Relaxed structures from a DFT study of NBN adsorbed on Rh(211)

They can include metastable forms and reference structures, such as a clean host or a free molecule. Learned potentials proposed many of the starting structures, and made any amorphous part.

A slab (BN2Rh72), relaxed in rev-vdW-DF2 with the first 36 atoms held:
75
Lattice="10.4379 0 0 -2.0876 10.227 0 0 0 22.5" pbc="T T F"
Rh 9.394 0.852 6
Rh 7.307 2.557 6
Rh 5.219 4.261 6
Rh 3.131 5.966 6
Rh 1.044 7.67 6
Rh -1.044 9.375 6
Rh 3.479 0 6.778
Rh 1.392 1.704 6.778
Rh -0.696 3.409 6.778
Rh 7.654 5.114 6.778
Rh 5.567 6.818 6.778
Rh 3.479 8.523 6.778
Rh 5.915 0.852 7.556
Rh 3.827 2.557 7.556
Rh 1.74 4.261 7.556
Rh -0.348 5.966 7.556
Rh 8.002 7.67 7.556
Rh 5.915 9.375 7.556
Rh 0 0 8.334
Rh 8.35 1.704 8.334
Rh 6.263 3.409 8.334
Rh 4.175 5.114 8.334
Rh 2.088 6.818 8.334
Rh 0 8.523 8.334
Rh 2.436 0.852 9.112
Rh 0.348 2.557 9.112
Rh 8.698 4.261 9.112
Rh 6.611 5.966 9.112
Rh 4.523 7.67 9.112
Rh 2.436 9.375 9.112
Rh 6.959 0 9.89
Rh 4.871 1.704 9.89
Rh 2.783 3.409 9.89
Rh 0.696 5.114 9.89
Rh -1.392 6.818 9.89
Rh 6.959 8.523 9.89
Rh 9.388 0.84 10.645
Rh 7.302 2.531 10.635
Rh 5.207 4.252 10.646
Rh -1.049 9.369 10.646
Rh 3.114 5.95 10.651
Rh 1.035 7.658 10.652
Rh 1.37 1.689 11.404
Rh 9.709 3.395 11.438
Rh 7.648 5.104 11.377
Rh 5.546 6.785 11.411
Rh 3.453 8.497 11.4
Rh 1.37 10.205 11.394
Rh 5.893 0.85 12.191
Rh 3.815 2.549 12.174
Rh 1.758 4.247 12.21
Rh -0.356 5.955 12.189
Rh 8.006 7.667 12.171
Rh 5.914 9.37 12.168
Rh 0.011 0.002 13.043
Rh 8.353 1.663 13.007
Rh 6.288 3.369 12.96
Rh 2.083 6.795 13.033
Rh 0.009 8.524 13.036
Rh 4.181 5.124 13.089
Rh 2.401 0.817 13.68
Rh 0.331 2.544 13.704
Rh 4.497 7.685 13.703
Rh 2.417 9.357 13.693
Rh 8.681 4.252 13.826
Rh 6.596 6.073 13.788
Rh 0.656 5.067 14.425
Rh -1.357 6.859 14.427
Rh 6.928 8.544 14.415
Rh 4.829 10.187 14.413
Rh 4.859 1.63 14.492
Rh 2.734 3.439 14.518
N 6.842 4.375 14.738
B 5.421 4.111 14.807
N 4.441 3.3 15.454

A slab (BN2Rh72), relaxed in rev-vdW-DF2 with the first 36 atoms held:
75
Lattice="10.4379 0 0 -2.0876 10.227 0 0 0 22.5" pbc="T T F"
Rh 9.394 0.852 6
Rh 7.307 2.557 6
Rh 5.219 4.261 6
Rh 3.131 5.966 6
Rh 1.044 7.67 6
Rh -1.044 9.375 6
Rh 3.479 0 6.778
Rh 1.392 1.704 6.778
Rh -0.696 3.409 6.778
Rh 7.654 5.114 6.778
Rh 5.567 6.818 6.778
Rh 3.479 8.523 6.778
Rh 5.915 0.852 7.556
Rh 3.827 2.557 7.556
Rh 1.74 4.261 7.556
Rh -0.348 5.966 7.556
Rh 8.002 7.67 7.556
Rh 5.915 9.375 7.556
Rh 0 0 8.334
Rh 8.35 1.704 8.334
Rh 6.263 3.409 8.334
Rh 4.175 5.114 8.334
Rh 2.088 6.818 8.334
Rh 0 8.523 8.334
Rh 2.436 0.852 9.112
Rh 0.348 2.557 9.112
Rh 8.698 4.261 9.112
Rh 6.611 5.966 9.112
Rh 4.523 7.67 9.112
Rh 2.436 9.375 9.112
Rh 6.959 0 9.89
Rh 4.871 1.704 9.89
Rh 2.783 3.409 9.89
Rh 0.696 5.114 9.89
Rh -1.392 6.818 9.89
Rh 6.959 8.523 9.89
Rh 5.208 4.245 10.645
Rh 3.135 5.97 10.631
Rh 1.031 7.656 10.645
Rh 9.383 0.838 10.659
Rh 7.297 2.533 10.67
Rh -1.065 9.361 10.67
Rh 1.374 1.686 11.391
Rh 9.727 3.387 11.391
Rh 7.633 5.088 11.39
Rh 5.548 6.793 11.395
Rh 3.459 8.499 11.395
Rh 1.37 10.201 11.39
Rh 5.938 0.832 12.202
Rh 3.831 2.55 12.169
Rh 1.736 4.257 12.172
Rh -0.355 5.968 12.169
Rh 7.978 7.689 12.202
Rh 5.893 9.348 12.184
Rh 6.261 3.394 13.025
Rh 4.174 5.1 13.017
Rh 2.075 6.814 13.017
Rh -0.015 8.518 13.025
Rh 8.316 1.711 13.119
Rh -2.074 10.195 13.119
Rh 2.477 0.841 13.695
Rh 8.679 4.3 13.695
Rh 6.583 5.925 13.681
Rh 4.459 7.592 13.677
Rh 2.4 9.34 13.681
Rh 0.441 2.67 13.776
Rh 4.841 1.653 14.416
Rh 2.818 3.393 14.411
Rh 0.673 5.145 14.411
Rh 9.002 6.778 14.416
Rh 6.905 8.332 14.54
Rh 4.695 10.136 14.541
N 9.769 1.312 14.557
B 8.992 0.362 15.162
N 6.15 9.663 15.841
